Relaxed structures from a DFT study of Mg in place of Hf paired with a vacancy of O at the 180° domain wall on (010) in polar orthorhombic (Pca21) Hf0.5Zr0.5O2

They can include metastable forms and reference structures, such as a clean host or a free molecule. Learned potentials proposed many of the starting structures, and made any amorphous part.

The defect with the wall at one place (Hf27MgO111Zr28), relaxed in r2SCAN+rVV10:
167
Lattice="5.0629 5.2509 0 -5.0629 5.2509 0 0.001 0.0001 35.2089" pbc="T T T"
O -1.261 1.359 0.221
O -3.809 6.491 0.227
O 1.254 6.492 0.229
O -1.261 6.611 0.223
Hf 0.03 2.792 1.152
Zr -2.503 5.064 1.159
Zr 2.56 5.064 1.16
Hf 0.03 8.044 1.152
O 1.905 3.263 2.111
O -0.616 4.548 2.139
O 1.904 8.514 2.111
O -0.616 9.799 2.139
O -0.608 1.927 2.884
O -3.149 5.891 2.91
O 1.914 5.891 2.91
O -0.607 7.178 2.884
Hf 0.043 0.169 3.856
Hf 0.043 5.419 3.856
Zr -2.488 7.699 3.851
Zr 2.574 7.699 3.851
O -1.22 3.86 4.819
O -3.765 4.008 4.817
O 1.297 4.008 4.817
O -1.22 9.111 4.819
O 1.3 1.385 5.238
O -1.216 6.485 5.236
O 3.847 6.485 5.236
O 1.3 6.636 5.238
Hf 0.038 2.798 6.185
Zr -2.494 5.081 6.194
Zr 2.569 5.081 6.194
Hf 0.038 8.049 6.185
O 1.9 3.279 7.146
O 1.9 8.53 7.146
O -0.617 4.559 7.17
O -0.617 9.81 7.17
O -0.63 1.94 7.915
O -3.169 5.9 7.944
O 1.894 5.9 7.944
O -0.63 7.191 7.915
Hf 0.012 0.187 8.889
Hf 0.012 5.439 8.889
Zr -2.521 7.707 8.885
Zr 2.542 7.707 8.885
O 1.234 3.892 9.828
O -1.282 4.008 9.828
O 3.78 4.009 9.829
O 1.234 9.142 9.828
O 1.261 1.385 10.273
O -1.253 6.516 10.278
O 3.81 6.516 10.277
O 1.261 6.636 10.273
Hf -0.034 2.819 11.198
Zr -2.564 5.088 11.207
Zr 2.499 5.089 11.207
Hf -0.034 8.069 11.201
O -1.91 3.288 12.161
O 3.151 3.288 12.162
O 0.609 4.572 12.191
O 0.607 9.824 12.189
O 0.594 1.947 12.93
O 0.591 7.2 12.931
O -1.931 5.916 12.959
O 3.134 5.919 12.956
Hf -0.067 0.197 13.903
Hf -0.068 5.44 13.905
Zr -2.603 7.725 13.896
Zr 2.466 7.728 13.899
O 1.188 3.873 14.872
O -1.325 4.038 14.875
O 3.734 4.038 14.872
O 1.19 9.138 14.87
O 1.185 1.255 15.29
O -1.328 1.419 15.278
O 1.186 6.509 15.278
O -1.331 6.67 15.283
Zr -2.598 5.112 16.248
Zr 2.457 5.108 16.24
Hf -0.075 8.085 16.219
Hf -0.067 2.818 16.252
O -1.914 3.316 17.213
O 3.16 3.322 17.234
O 0.589 4.579 17.223
O 0.605 9.82 17.247
O 3.155 5.937 17.948
O 0.602 7.197 17.93
O 0.61 1.949 17.986
O -1.936 5.951 17.979
Hf -0.072 5.489 18.93
Zr 2.414 7.73 18.905
Hf -0.074 0.201 18.951
Zr -2.585 7.754 18.959
O 1.173 3.936 19.855
O -1.339 4.06 19.887
O 1.183 9.153 19.904
O 3.731 4.082 19.955
O -1.361 1.448 20.245
O 1.183 6.498 20.324
O -1.324 6.702 20.299
O 1.152 1.331 20.441
Hf -0.155 2.912 21.085
Hf -0.043 8.096 21.333
Zr -2.639 5.104 21.369
Zr 2.5 5.124 21.353
O -1.817 3.341 22.27
O -4.361 4.56 22.326
O -1.861 8.557 22.296
O 0.715 4.308 22.364
O 3.349 6.006 22.92
O 0.708 7.072 22.936
O -1.829 5.979 22.995
Hf -0.004 5.372 23.996
Zr 2.546 7.653 24.004
Mg 4.978 5.241 24.055
Zr -2.393 7.743 24.104
O 1.263 3.812 24.928
O -1.26 3.992 24.928
O 1.299 8.976 25.033
O -1.244 9.2 25
O -3.815 6.497 25.093
O 1.25 6.394 25.319
O -1.302 1.368 25.4
O -1.229 6.585 25.394
Hf -0.011 2.741 26.282
Zr -2.597 5.06 26.276
Zr 2.556 5.059 26.338
Hf 0.032 8.008 26.343
O -1.827 3.293 27.299
O 0.697 4.495 27.311
O -1.819 8.517 27.312
O 0.673 9.777 27.319
O 0.711 1.854 27.957
O -1.845 5.883 28.023
O 0.709 7.123 28.023
O 3.227 5.894 28.062
Hf -0.007 0.141 29.026
Hf -0.012 5.377 28.991
Zr -2.536 7.671 28.998
Zr 2.537 7.691 29.005
O 1.245 3.82 29.976
O -1.268 3.997 29.988
O 3.796 3.995 29.984
O 1.248 9.08 29.979
O -1.267 1.372 30.393
O -3.824 6.458 30.38
O 1.241 6.452 30.388
O -1.274 6.616 30.382
Hf -0.013 2.779 31.349
Zr 2.512 5.058 31.348
Hf -0.016 8.02 31.341
Zr -2.547 5.059 31.354
O -1.88 3.257 32.309
O 0.639 4.535 32.333
O -1.882 8.502 32.305
O 0.638 9.785 32.328
O 0.648 1.91 33.072
O -1.877 5.878 33.101
O 3.184 5.878 33.098
O 0.644 7.164 33.074
Hf -0.005 0.16 34.045
Hf -0.004 5.413 34.049
Zr -2.534 7.685 34.043
Zr 2.528 7.684 34.043
O -1.232 3.868 34.988
O -3.778 3.982 34.989
O 1.285 3.983 34.99
O -1.232 9.12 34.988

The defect with the wall at one place (Hf27MgO111Zr28), relaxed in r2SCAN+rVV10:
167
Lattice="5.0629 5.2509 0 -5.0629 5.2509 0 0.001 0.0001 35.2089" pbc="T T T"
O -1.201 1.386 0.221
O -3.75 6.517 0.226
O 1.313 6.516 0.227
O -1.202 6.636 0.222
Hf 0.094 2.819 1.148
Zr -2.44 5.089 1.157
Zr 2.624 5.088 1.157
Hf 0.094 8.069 1.151
O -3.091 3.288 2.111
O 1.97 3.288 2.11
O -0.55 4.572 2.14
O -0.548 9.825 2.138
O -0.534 1.947 2.879
O -3.075 5.919 2.905
O 1.99 5.916 2.907
O -0.531 7.2 2.881
Zr -2.406 7.728 3.849
Zr 2.663 7.725 3.845
Hf 0.127 0.197 3.853
Hf 0.128 5.44 3.854
O -1.128 3.873 4.822
O -3.675 4.039 4.821
O 1.385 4.038 4.824
O -1.13 9.138 4.82
O -1.125 1.255 5.239
O -1.126 6.509 5.227
O -3.676 6.67 5.228
O 1.391 6.67 5.233
Hf 0.127 2.818 6.202
Zr -2.398 5.108 6.19
Zr 2.658 5.113 6.199
Hf 0.135 8.085 6.169
O -3.101 3.322 7.184
O 1.973 3.316 7.164
O -0.53 4.579 7.174
O -0.546 9.82 7.197
O -0.552 1.948 7.934
O -3.095 5.937 7.898
O 1.995 5.951 7.929
O -0.542 7.197 7.88
Hf 0.134 0.201 8.901
Hf 0.132 5.489 8.881
Zr -2.354 7.73 8.855
Zr 2.645 7.754 8.909
O -1.113 3.935 9.805
O 1.4 4.06 9.838
O -3.671 4.082 9.904
O -1.122 9.152 9.854
O -3.642 6.698 10.196
O 1.384 6.702 10.249
O -1.123 6.498 10.276
O -1.093 1.33 10.39
Hf 0.215 2.912 11.035
Zr -2.44 5.123 11.303
Zr 2.701 5.103 11.319
Hf 0.105 8.096 11.283
O -3.141 3.306 12.246
O 1.877 3.34 12.221
O -0.654 4.308 12.314
O -0.64 9.813 12.276
O -3.285 6.007 12.871
O 1.891 5.979 12.945
O -0.642 7.075 12.889
Hf 0.067 5.373 13.946
Mg -4.912 5.243 14.003
Zr -2.482 7.654 13.955
Zr 2.456 7.743 14.055
O -1.199 3.813 14.879
O 1.324 3.993 14.878
O -1.184 1.248 15.044
O -3.755 3.95 14.95
O -1.235 8.977 14.984
O -1.186 6.395 15.27
O 1.293 6.586 15.345
O -3.697 6.62 15.35
Hf 0.076 2.744 16.232
Zr 2.661 5.062 16.227
Zr -2.491 5.06 16.289
Hf 0.032 8.009 16.294
O 1.892 3.293 17.248
O -0.631 4.498 17.26
O 1.884 8.517 17.262
O -0.607 9.779 17.268
O -0.645 1.856 17.908
O -3.162 5.895 18.012
O 1.91 5.884 17.973
O -0.644 7.125 17.974
Hf 0.076 5.379 18.942
Zr 2.6 7.672 18.948
Hf 0.071 0.143 18.977
Zr -2.473 7.693 18.955
O -1.18 3.822 19.925
O -3.731 3.996 19.934
O 1.332 3.998 19.938
O -1.184 9.082 19.929
O -1.177 6.454 20.337
O 3.888 6.46 20.33
O -3.732 6.625 20.343
O 1.338 6.617 20.332
Hf 0.077 2.78 21.299
Zr -2.448 5.06 21.298
Zr 2.611 5.061 21.304
Hf 0.08 8.021 21.291
O -3.117 3.252 22.255
O 1.944 3.258 22.258
O -0.575 4.537 22.282
O -0.573 9.786 22.277
O -0.584 1.912 23.022
O -3.12 5.88 23.047
O 1.941 5.88 23.05
O -0.58 7.166 23.023
Hf 0.069 0.162 23.995
Hf 0.068 5.415 23.999
Zr -2.464 7.685 23.992
Zr 2.598 7.687 23.992
O 1.295 3.869 24.937
O -1.222 3.984 24.939
O 3.842 3.984 24.938
O 1.295 9.121 24.937
O -1.191 1.242 25.385
O -1.191 6.493 25.387
O -3.74 6.612 25.379
O 1.323 6.612 25.381
Hf 0.033 2.793 26.31
Zr -2.498 5.065 26.318
Zr 2.566 5.065 26.317
Hf 0.032 8.045 26.31
O -1.842 3.264 27.269
O -4.385 4.55 27.297
O 0.678 4.55 27.297
O -1.842 8.515 27.269
O 0.67 1.927 28.041
O 0.669 7.179 28.042
O -1.851 5.892 28.068
O 3.212 5.892 28.068
Hf 0.019 0.17 29.014
Hf 0.019 5.421 29.014
Zr -2.513 7.7 29.009
Zr 2.55 7.7 29.009
O 1.282 3.861 29.977
O -1.236 4.009 29.974
O 3.827 4.009 29.974
O 1.282 9.112 29.977
O -1.238 1.386 30.396
O -3.786 6.486 30.393
O 1.277 6.486 30.393
O -1.238 6.637 30.396
Hf 0.024 2.799 31.343
Hf 0.024 8.05 31.343
Zr -2.508 5.082 31.351
Zr 2.555 5.082 31.352
O -1.838 3.28 32.304
O -4.385 4.559 32.328
O 0.678 4.559 32.328
O -1.838 8.53 32.304
O 0.692 1.94 33.073
O -1.832 5.901 33.102
O 3.23 5.901 33.102
O 0.692 7.191 33.073
Hf 0.049 0.188 34.047
Hf 0.049 5.439 34.047
Zr -2.481 7.708 34.043
Zr 2.582 7.708 34.043
O -1.173 3.892 34.986
O -3.719 4.009 34.987
O 1.343 4.009 34.986
O -1.173 9.143 34.986

The defect with the wall at one place (Hf27MgO111Zr28), relaxed in r2SCAN+rVV10:
167
Lattice="5.0629 5.2509 0 -5.0629 5.2509 0 0.001 0.0001 35.2089" pbc="T T T"
O -1.278 1.373 0.223
O -3.826 6.505 0.228
O 1.237 6.505 0.228
O -1.278 6.624 0.223
Hf 0.013 2.806 1.153
Zr -2.52 5.078 1.16
Zr 2.543 5.078 1.16
Hf 0.013 8.057 1.152
O 1.888 3.276 2.111
O -0.632 4.562 2.139
O 1.888 8.527 2.111
O -0.633 9.813 2.139
O -0.623 1.94 2.885
O -3.165 5.905 2.91
O 1.897 5.905 2.91
O -0.623 7.192 2.884
Hf 0.027 0.182 3.857
Hf 0.027 5.434 3.856
Zr -2.504 7.713 3.851
Zr 2.558 7.713 3.851
O -1.236 3.875 4.819
O -3.781 4.022 4.817
O 1.282 4.022 4.816
O -1.235 9.125 4.82
O 1.284 1.398 5.239
O -1.231 6.498 5.236
O 3.832 6.499 5.236
O 1.284 6.65 5.239
Hf 0.023 2.813 6.183
Zr -2.509 5.094 6.194
Zr 2.554 5.095 6.195
Hf 0.022 8.063 6.187
O 1.885 3.292 7.144
O 1.885 8.543 7.146
O -0.633 4.572 7.171
O -0.632 9.823 7.172
O -0.644 1.954 7.913
O -3.187 5.915 7.945
O 1.88 5.912 7.946
O -0.647 7.203 7.917
Hf -0.004 0.204 8.889
Hf -0.002 5.449 8.891
Zr -2.541 7.717 8.884
Zr 2.532 7.723 8.887
O 1.218 3.897 9.825
O -1.294 4.02 9.832
O 3.764 4.02 9.828
O 1.22 9.162 9.825
O 1.246 1.397 10.283
O -1.269 6.531 10.278
O 3.796 6.529 10.274
O 1.246 6.655 10.27
Hf -0.045 2.83 11.217
Zr -2.576 5.104 11.212
Zr 2.481 5.1 11.203
Hf -0.053 8.094 11.183
O -1.927 3.297 12.156
O 3.144 3.304 12.176
O 0.577 4.599 12.168
O 0.591 9.839 12.191
O 3.13 5.921 12.935
O 0.579 7.216 12.917
O 0.588 1.965 12.97
O -1.959 5.936 12.964
Hf -0.073 0.204 13.916
Hf -0.07 5.494 13.896
Zr -2.583 7.75 13.925
Zr 2.416 7.724 13.871
O 1.178 3.943 14.812
O -1.336 4.053 14.843
O 3.735 4.074 14.912
O 1.188 9.158 14.861
O -1.355 1.441 15.216
O 1.188 6.502 15.293
O -1.319 6.696 15.268
O 1.16 1.335 15.408
Hf -0.15 2.914 16.044
Zr -2.635 5.102 16.329
Zr 2.505 5.122 16.314
Hf -0.039 8.097 16.294
O -1.813 3.337 17.23
O 0.715 4.311 17.323
O -4.361 4.562 17.285
O -1.86 8.555 17.255
O 3.342 6.001 17.887
O 0.701 7.077 17.904
O -1.83 5.976 17.959
Mg 4.975 5.241 19.014
Hf -0.005 5.372 18.957
Zr 2.544 7.654 18.967
Zr -2.393 7.742 19.065
O 1.261 3.812 19.889
O -1.261 3.993 19.89
O 1.299 8.976 19.996
O -1.245 9.199 19.962
O -3.817 6.497 20.054
O 1.248 6.394 20.281
O -1.303 1.369 20.363
O -1.231 6.585 20.356
Hf -0.012 2.741 21.243
Zr -2.598 5.061 21.238
Zr 2.554 5.059 21.3
Hf 0.031 8.006 21.305
O -1.824 3.294 22.263
O 0.699 4.494 22.274
O -1.817 8.518 22.276
O 0.674 9.774 22.282
O 0.711 1.852 22.917
O -1.844 5.884 22.982
O 3.227 5.895 23.022
O 0.709 7.122 22.983
Hf -0.01 0.14 23.987
Hf -0.014 5.376 23.953
Zr -2.539 7.672 23.959
Zr 2.534 7.693 23.966
O 1.242 3.815 24.943
O 1.245 9.075 24.947
O -1.271 4.002 24.957
O 3.793 4 24.953
O 1.238 6.445 25.345
O -3.826 6.451 25.338
O -1.276 6.623 25.339
O -1.269 1.38 25.35
Hf -0.012 2.774 26.314
Zr -2.546 5.063 26.319
Zr 2.513 5.062 26.314
Hf -0.015 8.015 26.306
O -1.851 3.273 27.294
O 0.669 4.516 27.321
O -1.854 8.519 27.291
O 0.667 9.765 27.316
O 0.666 1.89 28.014
O -1.856 5.899 28.041
O 3.204 5.898 28.039
O 0.662 7.144 28.017
Hf -0.023 0.149 29.009
Hf -0.022 5.402 29.012
Zr -2.554 7.694 29.005
Zr 2.507 7.692 29.005
O 1.231 3.839 29.983
O -1.286 4.005 29.98
O 3.777 4.005 29.98
O 1.231 9.09 29.983
O -1.29 1.377 30.388
O -3.838 6.467 30.387
O 1.226 6.468 30.389
O -1.29 6.629 30.39
Hf -0.033 2.786 31.344
Hf -0.033 8.037 31.345
Zr -2.564 5.07 31.353
Zr 2.499 5.069 31.353
O -1.898 3.266 32.306
O 0.62 4.547 32.331
O -1.897 8.517 32.306
O 0.619 9.798 32.331
O 0.628 1.925 33.073
O -1.896 5.891 33.102
O 3.167 5.891 33.102
O 0.628 7.176 33.073
Hf -0.021 0.174 34.048
Hf -0.022 5.425 34.047
Zr -2.552 7.697 34.044
Zr 2.511 7.698 34.044
O -1.249 3.881 34.988
O -3.795 3.996 34.989
O 1.268 3.996 34.989
O -1.249 9.132 34.988

The defect with the wall at one place (Hf27MgO111Zr28), relaxed in r2SCAN+rVV10:
167
Lattice="5.0629 5.2509 0 -5.0629 5.2509 0 0.001 0.0001 35.2089" pbc="T T T"
O -1.277 1.377 0.222
O -3.826 6.509 0.228
O 1.237 6.509 0.228
O -1.277 6.628 0.222
Hf 0.013 2.81 1.152
Zr -2.519 5.083 1.161
Zr 2.543 5.082 1.161
Hf 0.013 8.061 1.152
O 1.885 3.283 2.114
O -0.635 4.566 2.141
O 1.885 8.534 2.114
O -0.634 9.817 2.141
O -0.625 1.945 2.883
O -3.166 5.912 2.909
O 1.897 5.912 2.909
O -0.625 7.196 2.883
Hf 0.029 0.188 3.856
Hf 0.029 5.439 3.856
Zr -2.502 7.721 3.851
Zr 2.561 7.721 3.851
O -1.234 3.877 4.826
O -3.779 4.035 4.824
O 1.283 4.035 4.824
O -1.233 9.128 4.826
O 1.285 1.414 5.235
O -1.23 6.499 5.232
O 3.833 6.5 5.233
O 1.285 6.665 5.234
Hf 0.021 2.817 6.188
Zr -2.512 5.106 6.197
Zr 2.552 5.107 6.199
Hf 0.02 8.068 6.19
O 1.857 3.317 7.17
O -0.662 4.563 7.196
O 1.857 8.569 7.171
O -0.66 9.816 7.196
O -0.662 1.947 7.9
O -3.205 5.945 7.925
O 1.859 5.943 7.925
O -0.666 7.195 7.898
Hf 0.014 0.204 8.892
Hf 0.011 5.452 8.891
Zr -2.52 7.735 8.886
Zr 2.549 7.743 8.889
O -1.248 3.893 9.868
O 1.27 4.048 9.856
O -3.791 4.057 9.858
O -1.245 9.144 9.858
O 1.275 1.423 10.278
O -1.242 6.519 10.268
O 3.822 6.517 10.273
O 1.272 6.679 10.263
Hf 0.017 2.835 11.238
Zr -2.518 5.123 11.244
Zr 2.541 5.108 11.223
Hf 0.012 8.088 11.211
O -3.195 3.325 12.176
O 1.891 3.308 12.185
O -0.647 4.6 12.206
O 4.414 4.598 12.22
O 1.837 5.954 12.946
O -0.659 7.245 12.945
O -0.647 1.976 12.964
O -3.195 5.941 13.021
Hf -0.007 0.197 13.933
Hf -0.023 5.507 13.918
Zr 2.473 7.706 13.904
Zr -2.531 7.744 13.953
O 1.195 3.947 14.805
O -1.319 4.034 14.833
O 3.764 4.031 14.902
O 1.215 9.155 14.858
O -1.282 6.536 15.304
O 3.766 6.533 15.265
O 1.237 6.634 15.324
O 1.226 1.449 15.421
Hf -0.142 2.912 16.04
Zr -2.611 5.093 16.326
Zr 2.522 5.093 16.313
Hf -0.022 8.102 16.301
O -1.841 3.293 17.208
O -1.884 8.519 17.233
O 0.678 4.324 17.3
O -4.395 4.593 17.256
O 3.255 5.949 17.938
O 0.65 7.104 17.947
O -1.851 5.938 17.988
Mg 4.976 5.234 19.023
Hf 0.001 5.369 18.966
Zr 2.537 7.642 18.979
Zr -2.383 7.723 19.066
O 1.269 3.807 19.875
O -1.254 3.976 19.886
O 1.3 8.979 19.994
O -1.239 9.182 19.961
O -3.811 6.496 20.06
O 1.255 6.393 20.299
O -1.291 1.357 20.365
O -1.224 6.569 20.368
Hf -0.003 2.735 21.239
Zr -2.591 5.051 21.241
Zr 2.563 5.05 21.298
Hf 0.036 8.001 21.308
O -1.823 3.285 22.259
O 0.701 4.489 22.269
O -1.816 8.509 22.276
O 0.677 9.77 22.282
O 0.712 1.848 22.919
O -1.845 5.875 22.987
O 3.227 5.887 23.023
O 0.707 7.119 22.99
Hf -0.007 0.136 23.988
Hf -0.01 5.37 23.952
Zr -2.536 7.665 23.96
Zr 2.537 7.687 23.966
O 1.246 3.811 24.943
O 1.249 9.071 24.948
O -1.267 3.996 24.956
O 3.796 3.994 24.953
O -1.265 1.375 25.35
O -3.822 6.447 25.339
O 1.243 6.44 25.346
O -1.272 6.617 25.341
Hf -0.009 2.771 26.314
Zr -2.542 5.059 26.32
Zr 2.517 5.058 26.314
Hf -0.011 8.011 26.305
O -1.848 3.27 27.294
O 0.672 4.513 27.321
O -1.85 8.515 27.291
O 0.67 9.763 27.316
O 0.669 1.888 28.015
O -1.854 5.896 28.042
O 3.207 5.896 28.039
O 0.665 7.142 28.017
Hf -0.02 0.148 29.008
Hf -0.019 5.401 29.012
Zr -2.552 7.692 29.005
Zr 2.509 7.691 29.005
O 1.234 3.838 29.984
O -1.284 4.005 29.98
O 3.779 4.005 29.98
O 1.234 9.09 29.983
O -1.288 1.377 30.388
O -3.836 6.467 30.388
O 1.228 6.468 30.39
O -1.287 6.628 30.39
Hf -0.031 2.786 31.344
Hf -0.031 8.038 31.345
Zr -2.562 5.07 31.353
Zr 2.502 5.07 31.354
O -1.896 3.267 32.307
O 0.621 4.548 32.331
O -1.895 8.518 32.307
O 0.621 9.799 32.331
O 0.63 1.927 33.073
O -1.895 5.893 33.102
O 3.168 5.893 33.102
O 0.63 7.178 33.073
Hf -0.021 0.177 34.047
Hf -0.021 5.428 34.047
Zr -2.551 7.7 34.044
Zr 2.512 7.7 34.044
O -1.248 3.885 34.989
O -3.794 4 34.99
O 1.269 3.999 34.99
O -1.248 9.136 34.989

The defect with the wall at one place (Hf27MgO111Zr28), relaxed in r2SCAN+rVV10:
167
Lattice="5.0629 5.2509 0 -5.0629 5.2509 0 0.001 0.0001 35.2089" pbc="T T T"
O -1.216 1.372 0.221
O -3.765 6.503 0.225
O 1.298 6.502 0.225
O -1.216 6.623 0.22
Hf 0.079 2.804 1.148
Hf 0.079 8.055 1.148
Zr -2.454 5.075 1.155
Zr 2.609 5.075 1.156
O -3.107 3.275 2.109
O 1.956 3.275 2.109
O -0.564 4.559 2.138
O -0.564 9.81 2.138
O -0.547 1.935 2.878
O -3.088 5.905 2.904
O 1.975 5.906 2.904
O -0.547 7.186 2.878
Zr -2.417 7.713 3.845
Zr 2.646 7.713 3.846
Hf 0.113 0.178 3.851
Hf 0.113 5.429 3.851
O -1.143 3.866 4.822
O -3.689 4.026 4.819
O 1.373 4.026 4.819
O -1.144 9.117 4.822
O -1.14 1.239 5.228
O -1.14 6.49 5.228
O -3.687 6.655 5.229
O 1.376 6.654 5.23
Hf 0.116 2.808 6.182
Zr -2.417 5.096 6.192
Zr 2.647 5.096 6.192
Hf 0.116 8.058 6.185
O -3.106 3.306 7.167
O 1.955 3.307 7.166
O -0.563 4.552 7.194
O -0.561 9.805 7.192
O -0.558 1.929 7.891
O -3.097 5.934 7.918
O 1.967 5.931 7.92
O -0.555 7.181 7.892
Hf 0.128 0.193 8.885
Hf 0.129 5.436 8.887
Zr -2.403 7.732 8.881
Zr 2.665 7.729 8.878
O -1.123 3.867 9.861
O -3.669 4.045 9.859
O 1.391 4.044 9.862
O -1.125 9.131 9.858
O -1.119 1.251 10.269
O -1.12 6.505 10.257
O -3.669 6.674 10.257
O 1.397 6.674 10.261
Hf 0.134 2.818 11.238
Zr -2.391 5.108 11.226
Zr 2.664 5.113 11.233
Hf 0.141 8.084 11.205
O -3.094 3.322 12.217
O 1.982 3.315 12.197
O -0.523 4.58 12.207
O -0.538 9.822 12.229
O -3.091 5.937 12.934
O -0.541 7.198 12.914
O -0.545 1.95 12.969
O 1.997 5.953 12.96
Hf 0.135 0.2 13.935
Hf 0.133 5.492 13.915
Zr -2.355 7.727 13.892
Zr 2.648 7.752 13.944
O -1.114 3.943 14.836
O -3.669 4.075 14.932
O 1.4 4.057 14.858
O -1.122 9.154 14.877
O -3.64 6.686 15.24
O -1.119 6.504 15.316
O 1.388 6.695 15.286
O -1.092 1.339 15.415
Hf 0.221 2.918 16.062
Zr -2.435 5.119 16.334
Zr 2.708 5.103 16.349
Hf 0.109 8.102 16.31
O 1.92 3.319 17.218
O -3.115 3.296 17.262
O -0.62 4.323 17.331
O -0.601 9.839 17.272
O -3.248 5.986 17.943
O -0.623 7.099 17.941
O 1.903 5.953 17.996
Mg -4.936 5.225 19.048
Hf 0.038 5.399 18.989
Zr -2.502 7.661 18.991
Zr 2.452 7.73 19.078
O 1.232 3.842 19.857
O 3.783 3.927 19.949
O -1.285 3.996 19.889
O 1.241 9.057 19.987
O -1.188 1.325 20.067
O -1.214 6.473 20.333
O -3.729 6.603 20.399
O 1.271 6.559 20.381
Zr 2.57 5.042 21.229
Hf 0 2.744 21.255
Zr -2.556 5.068 21.291
Hf -0.043 8.03 21.318
O -1.867 3.229 22.214
O 0.678 4.516 22.236
O -1.877 8.508 22.27
O 0.651 9.771 22.295
O 3.233 5.9 22.945
O 0.642 1.91 23.01
O -1.868 5.87 23.025
O 0.64 7.147 23.021
Hf -0.015 0.153 23.985
Hf -0.005 5.378 23.957
Zr -2.551 7.676 23.986
Zr 2.516 7.682 23.956
O 1.246 3.827 24.95
O -1.269 3.987 24.936
O 3.79 3.999 24.945
O 1.252 9.078 24.95
O -1.28 1.37 25.336
O 1.248 6.44 25.342
O -3.821 6.451 25.362
O -1.268 6.614 25.355
Hf -0.011 2.767 26.31
Zr -2.533 5.056 26.317
Zr 2.522 5.061 26.321
Hf -0.004 8.015 26.305
O -1.841 3.267 27.287
O 0.675 4.511 27.316
O -1.841 8.517 27.288
O 0.679 9.762 27.317
O 0.677 1.895 28.018
O -1.843 5.891 28.046
O 3.225 5.895 28.041
O 0.684 7.141 28.011
Hf 0.005 0.149 29.009
Hf 0.002 5.401 29.011
Zr -2.53 7.689 29.004
Zr 2.534 7.689 29.007
O 1.263 3.84 29.981
O -1.255 4.001 29.978
O 3.808 4.002 29.977
O 1.263 9.089 29.981
O -1.258 1.376 30.389
O -3.805 6.466 30.387
O 1.258 6.466 30.385
O -1.257 6.627 30.389
Hf 0.005 2.783 31.343
Hf 0.004 8.035 31.344
Zr -2.527 5.069 31.352
Zr 2.536 5.068 31.352
O -1.854 3.266 32.305
O 0.662 4.544 32.328
O -1.854 8.517 32.305
O 0.663 9.795 32.329
O 0.678 1.925 33.071
O -1.846 5.888 33.099
O 3.217 5.888 33.1
O 0.679 7.175 33.07
Hf 0.034 0.173 34.046
Hf 0.034 5.424 34.046
Zr -2.496 7.694 34.043
Zr 2.567 7.694 34.043
O -1.188 3.878 34.985
O -3.734 3.995 34.986
O 1.329 3.995 34.986
O -1.188 9.129 34.985
